Relaxed structures from a DFT study of the aqueous equilibrium [HfF(H2O)7]³⁺ + F⁻ ⇌ [HfF2(H2O)6]²⁺ + H2O

They can include metastable forms and fragments. Learned potentials proposed many of the starting structures.

A dissolved species (2 F, 12 H, 1 Hf and 6 O atoms, charge +2, singlet), relaxed in B3LYP-D4 in a continuum of water:
21
pbc="F F F"
Hf 0.367 -0.438 -0.069
F 1.524 -0.867 -1.611
F 0.815 -1.92 1.157
O -1.278 0.496 -1.319
O 2.418 0.04 0.828
O -1.64 -0.999 0.97
O -0.619 -2.176 -1.176
O 1.134 1.618 -0.865
O -0.039 1.078 1.557
H -2.128 0.043 -1.453
H -1.469 1.447 -1.258
H 2.591 -0.227 1.746
H 2.761 0.943 0.721
H -2.388 -0.379 0.955
H -1.58 -1.341 1.877
H -1.542 -2.394 -0.96
H -0.533 -2.212 -2.143
H 1.326 1.658 -1.816
H 0.652 2.433 -0.646
H 0.566 1.817 1.741
H -0.938 1.383 1.765

A dissolved species (2 F, 10 H, 1 Hf and 5 O atoms, charge +2, singlet), relaxed in B3LYP-D4 in a continuum of water:
18
pbc="F F F"
Hf 0.168 -0.569 -0.416
F -0.207 -1.373 -2.176
F 1.451 -1.999 -0.062
O 1.755 0.635 0.7
O -1.937 -1.27 -0.32
O 1.219 0.74 -1.855
O -0.34 -0.986 1.75
O -0.919 1.362 -0.063
H 1.465 1.175 1.455
H 2.566 0.178 0.981
H -2.43 -1.345 -1.155
H -2.579 -1.063 0.381
H 1.63 1.58 -1.591
H 0.914 0.825 -2.775
H 0.397 -0.989 2.385
H -1.069 -0.504 2.175
H -1.645 1.399 0.584
H -0.437 2.204 0.001

A dissolved species (2 F, 14 H, 1 Hf and 7 O atoms, charge +2, singlet), relaxed in B3LYP-D4 in a continuum of water:
24
pbc="F F F"
Hf 0.153 -0.053 0.035
F 0.57 -1.635 1.2
F 1.123 1.481 -0.828
O 0.821 1.259 1.782
O 2.539 -0.348 0.252
O -0.652 0.274 -2.261
O -1.425 -0.193 1.812
O -1.674 -1.344 -0.507
O 0.966 -1.565 -1.464
O -1.409 1.65 0.021
H 1.671 1.72 1.682
H 0.818 0.879 2.676
H 2.822 -0.755 1.087
H 3.07 0.456 0.14
H -1.614 0.271 -2.392
H -0.339 1.127 -2.604
H -1.742 0.618 2.243
H -1.108 -0.777 2.52
H -1.571 -2.053 -1.163
H -2.144 -1.727 0.253
H 0.794 -1.327 -2.392
H 1.924 -1.701 -1.372
H -1.245 2.333 -0.65
H -2.346 1.408 -0.067

A dissolved species (2 F, 14 H, 1 Hf and 7 O atoms, charge +2, singlet), relaxed in B3LYP-D4 in a continuum of water:
24
pbc="F F F"
Hf -0.225 0.044 0.054
F 0.072 1.502 1.409
F -1.672 -1.238 -0.501
O 0.179 -0.289 -2.189
O 0.858 1.928 -0.983
O 2.064 -0.09 0.289
O -2.208 0.39 1.358
O -0.053 -1.127 1.998
O -1.7 1.423 -1.002
O 0.688 -2.199 -0.229
H 1.098 -0.321 -2.505
H -0.25 -1.089 -2.537
H 1.567 1.838 -1.641
H 1.19 2.543 -0.308
H 2.528 0.722 0.551
H 2.428 -0.8 0.843
H -2.063 0.79 2.23
H -2.74 -0.409 1.503
H 0.609 -1.838 2.026
H 0.039 -0.612 2.817
H -1.32 2.264 -1.308
H -2.476 1.636 -0.455
H -0.028 -2.767 -0.557
H 1.416 -2.301 -0.863

A dissolved species with 12 outer waters (2 F, 36 H, 1 Hf and 18 O atoms, charge +2, singlet), relaxed in B3LYP-D4 in a continuum of water:
57
pbc="F F F"
Hf 0.864 -0.955 -0.738
F 1.847 -1.44 -2.41
F 1.059 -2.755 0.102
O -0.562 0.498 -1.615
O 2.988 -1.078 0.116
O -1.048 -1.266 0.532
O -0.58 -2.172 -2
O 2.082 0.951 -1.43
O 0.968 0.474 1.027
H -1.541 0.329 -1.722
H -0.414 1.467 -1.495
H 3.021 -1.528 1.009
H 3.401 -0.203 0.274
H -1.713 -0.539 0.619
H -0.804 -1.518 1.449
H -1.49 -2.35 -1.666
H -0.693 -1.866 -2.943
H 2.309 0.895 -2.372
H 1.628 1.816 -1.303
H 1.841 0.928 1.172
H 0.263 1.164 1.167
O -3.231 -2.616 -1.374
H -3.492 -2.84 -0.467
H -3.684 -3.26 -1.94
O -0.902 -1.295 -4.517
H -1.694 -0.721 -4.625
H -1.002 -1.995 -5.18
O 0.283 -1.488 2.964
H -0.054 -1.228 3.835
H 0.597 -0.658 2.547
O 3.056 -2.067 2.62
H 2.101 -2.095 2.834
H 3.371 -1.274 3.11
O 0.286 2.992 -1.025
H 0.07 3.819 -1.482
H -0.138 3.03 -0.136
O 3.638 0.38 3.867
H 4.273 0.576 4.572
H 2.769 0.751 4.163
O -3.169 0.098 -1.937
H -3.281 0.267 -2.9
H -3.299 -0.869 -1.812
O 3.478 1.365 1.347
H 3.759 2.281 1.208
H 3.704 1.131 2.281
O -2.929 0.742 0.708
H -3.219 0.704 -0.231
H -3.721 0.585 1.244
O 1.168 1.483 4.356
H 0.567 0.934 4.882
H 0.758 1.516 3.476
O -0.877 2.38 1.353
H -0.968 2.826 2.209
H -1.725 1.896 1.189
O -3.123 0.409 -4.68
H -2.919 1.292 -5.027
H -3.878 0.1 -5.206

A dissolved species with 12 outer waters (2 F, 36 H, 1 Hf and 18 O atoms, charge +2, singlet), relaxed in B3LYP-D4 in a continuum of water:
57
pbc="F F F"
Hf 1.113 -0.504 0.26
F 2.357 -1.459 -1.007
F 1.482 -1.968 1.642
O -0.381 0.374 -1.133
O 3.124 -0.003 1.24
O -0.782 -0.621 1.492
O -0.059 -2.259 -0.606
O 2.151 1.136 -0.973
O 0.816 1.398 1.404
H -1.36 0.229 -1.001
H -0.261 1.321 -1.402
H 3.298 -0.415 2.126
H 3.338 0.953 1.322
H -1.385 0.153 1.5
H -1.295 -1.435 1.737
H -1.045 -2.337 -0.579
H 0.224 -2.523 -1.515
H 2.446 0.85 -1.88
H 1.622 1.95 -1.109
H 1.518 2.089 1.438
H -0.088 1.801 1.48
O 3.385 -1.427 3.532
H 3.085 -0.992 4.346
H 2.595 -1.877 3.178
O 0.152 2.974 -1.64
H 0.171 3.242 -2.572
H -0.69 3.344 -1.27
O -3.01 0.067 -0.8
H -3.086 -0.913 -0.69
H -3.187 0.443 0.077
O -2.77 -2.595 -0.423
H -2.73 -2.83 0.536
H -3.195 -3.338 -0.878
O -2.106 -2.869 2.166
H -1.333 -3.483 2.293
H -2.619 -2.889 2.988
O 0.202 -4.242 2.347
H 0.313 -4.926 1.669
H 0.739 -3.48 2.035
O 1.126 -2.805 -3.013
H 1.819 -2.272 -2.573
H 0.807 -2.252 -3.743
O 3.143 2.771 1.503
H 3.436 3.219 2.312
H 3.435 3.338 0.771
O -3.841 2.193 -2.341
H -3.62 1.321 -1.94
H -3.469 2.163 -3.236
O -2.281 3.592 -0.615
H -2.609 4.492 -0.467
H -2.896 3.173 -1.274
O -1.792 1.965 1.51
H -2.168 2.345 2.318
H -2.047 2.575 0.772
O 2.953 0.422 -3.441
H 2.417 -0.311 -3.784
H 2.841 1.133 -4.093
